Relaxed surfaces of Ba2IrO5 (Pnma)

Miller indices refer to the conventional cell with roughly a = 7.5 Å, b = 5.8 Å, c = 11.7 Å. A slab's termination, or an adsorbate's site, needn't be the most stable one. Unless it was free, the lattice is the bulk crystal's, which may come from another functional.

A (012) slab (24 Ba, 12 Ir and 60 O atoms, net moment 4 μB), relaxed in r2SCAN with the first 42 atoms held:
96
Lattice="7.348 0 0 0 16.2083 0 0 0 29.3691" pbc="T T F"
Ir 6.104 2.466 12.143
O 0.182 6.618 12.241
Ba 3.553 14.84 12.357
O 2.349 4.997 12.566
O 1.325 13.027 12.641
O 4.999 1.057 12.677
O 6.023 9.088 12.752
Ba 7.227 15.453 12.96
O 3.856 7.467 13.076
Ir 2.43 11.619 13.175
Ba 6.142 11.751 13.305
O 5.2 3.709 13.366
O 0 1.994 13.672
O 3.674 10.098 13.672
O 2.148 0.278 13.977
Ba 1.206 8.444 14.038
Ir 4.918 8.576 14.168
O 3.492 12.729 14.267
Ba 0.121 4.742 14.383
O 1.325 11.108 14.592
O 2.349 2.93 14.667
O 6.023 7.168 14.702
O 4.999 15.198 14.777
Ba 3.795 5.355 14.986
O 7.166 13.577 15.102
Ir 1.244 1.521 15.201
Ba 4.88 1.654 15.331
O 5.822 9.82 15.392
O 0 0 15.697
O 3.674 8.104 15.697
O 1.526 6.389 16.003
Ba 2.468 14.555 16.064
Ir 6.104 14.687 16.194
O 0.182 2.631 16.293
Ba 3.553 10.853 16.409
O 2.349 1.01 16.618
O 1.325 9.04 16.692
O 4.999 13.279 16.728
O 6.023 5.101 16.803
Ba 7.227 11.466 17.012
O 3.856 3.48 17.128
Ir 2.43 7.632 17.226
O 3.716 0.095 8.066
O 1.127 14.468 8.447
O 1.064 0.832 8.454
O 5.841 13.002 8.624
Ir 2.328 15.72 8.976
Ba 0.094 3.13 9.077
Ba 6.098 15.568 9.059
O 3.557 11.388 9.219
O 7.198 5.88 9.758
O 3.561 14.132 9.811
O 2.183 4.296 9.981
Ba 1.107 12.405 9.988
Ir 4.789 12.548 10.037
O 5.968 11.079 10.512
O 2.284 7.039 10.579
Ba 0.071 8.521 10.563
O 4.999 3.013 10.733
O 2.084 16.181 10.729
O 7.006 1.276 10.988
Ba 3.816 9.442 11.026
Ir 1.235 5.533 11.072
O 5.912 13.804 11.195
Ba 4.722 5.52 11.277
O 0.07 3.891 11.649
O 3.73 12.082 11.749
O 1.529 10.334 11.904
Ba 2.516 2.392 11.999
Ba 6.19 7.705 17.37
O 5.203 15.972 17.465
O 0.056 14.224 17.62
O 3.744 6.207 17.72
Ba 1.048 4.577 18.092
O 2.238 12.501 18.174
Ba 0.142 0.655 18.343
Ir 4.909 4.565 18.297
O 3.332 8.822 18.381
O 1.325 7.085 18.636
O 5.758 10.125 18.641
Ba 3.745 1.576 18.806
O 5.958 3.059 18.79
O 2.294 15.227 18.857
Ir 1.115 13.758 19.332
O 5.857 5.802 19.388
Ba 4.781 13.901 19.381
O 3.524 4.217 19.611
O 7.235 12.174 19.558
O 7.231 14.918 20.15
Ba 3.768 6.968 20.292
Ba 2.424 10.738 20.31
Ir 6.002 10.586 20.393
O 2.167 13.304 20.745
O 4.738 9.266 20.915
O 4.801 11.838 20.922
O 0.042 10.003 21.304

A (010) slab (16 Ba, 8 Ir and 40 O atoms), relaxed in r2SCAN with the first 26 atoms held:
64
Lattice="7.348 0 0 0 11.5526 0 0 0 27.1686" pbc="T T F"
Ir 1.244 0.736 12.163
Ba 4.88 0.922 12.163
O 0.182 2.293 12.163
O 3.856 3.484 12.163
Ba 1.206 4.855 12.163
Ir 4.918 5.041 12.163
O 5.822 6.785 12.163
Ba 3.553 8.235 12.163
Ba 7.227 9.094 12.163
O 2.148 10.544 12.163
O 2.349 1.365 13.532
O 6.023 4.411 13.532
O 0 0 13.584
O 3.674 5.776 13.584
O 1.325 7.141 13.637
O 4.999 10.187 13.637
O 5.2 1.008 15.005
Ba 0.121 2.458 15.005
Ba 3.795 3.318 15.005
O 1.526 4.768 15.005
Ir 2.43 6.512 15.005
Ba 6.142 6.698 15.005
O 3.492 8.069 15.005
O 7.166 9.26 15.005
Ba 2.468 10.631 15.005
Ir 6.104 10.817 15.005
O 1.606 7.286 7.974
O 4.705 10.649 7.993
O 3.902 5.606 8.254
O 6.931 9.45 9.021
Ba 2.246 9.858 9.141
Ba 6.307 6.835 9.167
Ir 2.591 6.498 9.287
Ir 5.842 10.932 9.348
O 5.315 1.247 9.413
O 1.459 4.848 9.402
Ba 3.736 3.394 9.477
O 3.814 7.968 9.498
Ba 0.135 2.586 9.602
O 1.402 7.421 10.613
O 2.284 1.373 10.728
O 5.982 4.432 10.705
O 7.342 11.513 10.681
O 4.903 10.256 10.769
O 3.552 5.7 10.922
O 0.122 11.477 16.247
O 6.118 4.479 16.399
O 1.39 7.149 16.441
O 3.68 5.736 16.488
O 5.04 10.208 16.464
O 2.272 1.644 16.556
Ba 3.539 8.363 17.567
O 7.208 2.191 17.67
Ba 7.286 9.17 17.692
Ir 5.18 5.155 17.82
O 5.707 7.023 17.755
O 2.215 10.624 17.766
Ir 1.083 0.722 17.882
Ba 4.715 1.059 18.002
Ba 1.428 4.082 18.028
O 4.091 3.674 18.147
O 7.12 11.382 18.914
O 2.068 1.51 19.195
O 6.318 4.873 19.175

A (121) slab (32 Ba, 16 Ir and 80 O atoms), relaxed in r2SCAN with the first 58 atoms held:
128
Lattice="13.6915 0 0 -5.8044 13.641 0 0 0 27.5811" pbc="T T F"
O -0.87 5.25 11.656
Ba 3.181 11.943 11.714
O 5.883 11.893 11.737
Ba 5.953 4.936 11.799
Ir 7.84 11.735 11.809
O -3.968 11.79 11.784
Ba 1.842 4.785 11.869
O -0.489 7.935 11.93
O 9.258 1.158 12.026
O 0.739 10.909 12.188
Ba 10.242 3.886 12.281
O 0 0 12.499
O 6.846 0 12.499
O -2.902 6.82 12.499
O 3.944 6.82 12.499
Ba -2.355 9.755 12.717
O 7.148 2.732 12.81
O -1.371 12.483 12.972
O 8.377 5.706 13.067
Ba 6.045 8.856 13.129
Ir 0.047 1.906 13.188
O 11.855 1.851 13.214
Ba 1.934 8.705 13.198
O 2.004 1.748 13.261
Ba 4.706 1.698 13.283
O 8.757 8.391 13.342
Ir 8.134 1.188 13.518
O 7.778 11.151 13.582
O 3.835 4.374 13.678
O 0.109 3.63 13.903
O 4.052 10.495 13.999
Ir 9.501 6.817 14.064
O 3.074 13.254 14.239
Ba -0.763 6.306 14.298
O 1.94 6.257 14.32
Ir 3.897 6.099 14.393
O 5.78 6.154 14.367
Ba -3.795 12.941 14.383
O 9.258 2.298 14.514
Ba 5.785 12.79 14.452
O -0.489 9.163 14.609
O 10.487 5.273 14.771
Ba 0.495 11.891 14.864
O 0 1.184 15.082
O 6.846 1.184 15.082
O -2.902 8.005 15.082
O 3.944 8.005 15.082
Ba 7.393 4.119 15.3
O -2.6 10.737 15.393
O 8.377 6.847 15.555
O 4.433 0.07 15.651
Ba 2.102 3.22 15.713
Ba 11.682 3.069 15.782
O 5.947 9.753 15.844
O 2.107 9.855 15.797
Ir 3.99 9.91 15.772
O 4.813 2.755 15.926
Ba 8.65 9.703 15.867
O 10.428 4.664 7.533
O 3.199 1.777 8.129
O 8.625 2.575 8.24
Ba 2.225 6.54 8.365
O 4.175 8.253 8.837
Ir 9.572 3.991 8.907
Ir 3.588 3.134 9.145
O 5.343 3.382 9.075
O 1.952 4.045 9.141
Ba -0.797 4.155 9.288
O -0.389 6.729 9.41
Ba 5.946 10.186 9.543
O 10.723 2.803 9.781
Ba 0.122 9.486 9.9
O 10.745 5.633 10.027
O 3.958 5.811 10.017
O 7.753 12.505 10.012
Ba 7.146 1.517 10.081
O 8.311 4.499 10.142
O 1.161 12.467 10.057
O -2.471 8.39 10.242
Ba 2.249 0.258 10.536
O -1.379 11.405 10.48
Ir 4.1 7.619 10.603
O 2.166 7.716 10.56
O 4.827 0.466 10.805
Ba 11.793 0.694 10.799
Ba 8.794 7.412 10.757
O 6.039 7.53 10.756
Ir -1.624 6.82 10.884
O 3.623 3.119 11
O 7.757 9.966 11.133
O 4.132 9.437 11.263
O 0.104 2.433 11.358
Ir -0.218 12.469 11.435
Ir -1.643 9.176 16.145
O 3.84 5.572 16.223
O 7.698 12.208 16.317
O 4.073 11.679 16.448
O 0.32 4.887 16.584
Ir 5.568 1.185 16.697
O 11.596 0.474 16.825
Ba 8.841 0.593 16.824
Ba 5.843 7.311 16.782
O -0.883 7.538 16.775
O 1.778 0.288 17.021
Ir -0.157 0.385 16.978
Ba 1.695 7.746 17.045
O -0.483 10.241 17.101
O 0.61 13.255 17.339
O 9.325 3.505 17.44
Ba 10.49 6.487 17.5
O -3.021 9.179 17.524
O -0.014 2.192 17.565
O 6.891 2.372 17.553
O 4.078 9.14 17.569
Ba -1.983 12.159 17.681
O 6.912 5.202 17.8
Ba 5.884 11.459 18.039
O 4.333 1.275 18.171
Ba 4.741 3.849 18.294
O 1.993 3.957 18.441
Ir 0.358 4.87 18.439
O -1.398 4.624 18.511
Ir 8.062 4.014 18.673
O 7.656 13.391 18.744
Ba 1.719 1.462 19.216
O 9.01 5.43 19.34
O 0.749 6.227 19.455
O 7.205 3.341 20.047
